Relaxed point defects in SrSiO3 (P-1)

Each is one defect in a periodic cell, named by the atoms that it adds and removes. Nearby atoms may have rearranged, and its site needn't be the most stable one. Unless it was free, the lattice is the bulk crystal's, which may come from another functional.

One interstitial Si atom (O54Si19Sr18), relaxed in r2SCAN with the lattice free:
91
Lattice="-8.8027 -6.7948 -0.0529 -5.8466 3.2149 9.1307 -18.0783 9.8859 9.1068" pbc="T T T"
O -9.544 -6.264 1.205
O -9.384 -2.291 2.323
O -5.729 1.469 2.285
Si -10.44 -3.475 2.58
Si -7.126 0.757 2.635
Sr -14.03 -3.032 3.021
Sr -4.365 -0.621 3.014
Sr -11.052 -0.437 3.124
O -8.131 1.823 3.43
O -6.884 -0.557 3.524
O -11.575 -2.896 3.558
O -16.942 -0.688 5.437
O -9.939 -0.512 5.416
O -14.828 -3.163 5.489
O -13.16 3.676 5.523
O -11.877 1.289 5.628
O -4.994 1.139 5.758
Sr -8.728 3.641 5.944
Sr -14.496 -0.743 5.972
Sr -7.551 -0.623 5.996
Sr -12.739 6.076 6.088
Si -18.067 -0.067 6.403
Si -11.102 0.019 6.385
Si -12.91 2.351 6.389
Si -5.887 2.367 6.501
O -12.139 -1.174 6.675
O -14.319 1.617 6.677
O -10.381 5.591 6.711
O -7.326 1.711 6.8
O -17.469 0.553 7.819
O -10.508 0.657 7.79
O -18.953 2.673 7.837
O -12.156 2.68 7.835
O -15.912 7.129 7.951
O -15.348 4.056 8.295
O -22.302 3.926 8.368
O -8.284 4.1 8.395
O -14.856 -1.101 8.531
O -20.16 5.636 8.566
O -13.158 5.674 8.611
Si -18.344 1.511 8.897
Si -11.421 1.567 8.862
Sr -12.46 -1.906 9.033
Si -16.674 8.217 8.981
Sr -21.935 1.432 9.128
Sr -14.923 1.494 9.101
Sr -17.758 4.81 9.098
Sr -10.701 4.904 9.096
Sr -20.221 8.217 9.168
Si -16.029 -1.917 9.26
Si -21.275 4.736 9.284
Si -14.338 4.814 9.279
O -19.506 0.65 9.593
O -12.51 0.675 9.622
O -10.374 2.395 9.742
O -17.851 7.424 9.723
O -24.376 2.188 9.792
O -17.321 2.305 9.832
O -16.863 -0.901 10.305
O -20.571 3.612 10.325
O -13.76 3.634 10.336
O -22.202 5.637 10.357
O -15.218 5.759 10.366
O -25.346 4.541 11.397
O -22.292 0.697 11.498
O -18.417 4.673 11.497
O -20.593 7.457 11.513
Si -26.813 3.945 11.725
Si -19.822 3.931 11.782
Si -21.627 6.254 11.778
Si -14.621 6.369 11.789
Sr -23.956 2.651 12.25
Sr -25.221 6.879 12.188
Sr -18.214 7.035 12.226
O -27.656 5.194 12.444
O -20.866 4.988 12.542
O -19.598 2.613 12.656
O -17.887 9.466 12.739
O -22.794 6.78 12.75
O -15.754 6.989 12.752
Si -21.069 11.25 13.827
O -21.126 9.426 14.587
O -25.854 6.839 14.656
O -24.575 4.47 14.762
Sr -21.673 6.663 15.035
Sr -28.431 6.83 15.061
Si -25.597 5.534 15.549
Si -22.306 9.768 15.666
O -23.303 8.541 15.789
O -26.977 4.799 15.904
O -23.149 12.552 17.016
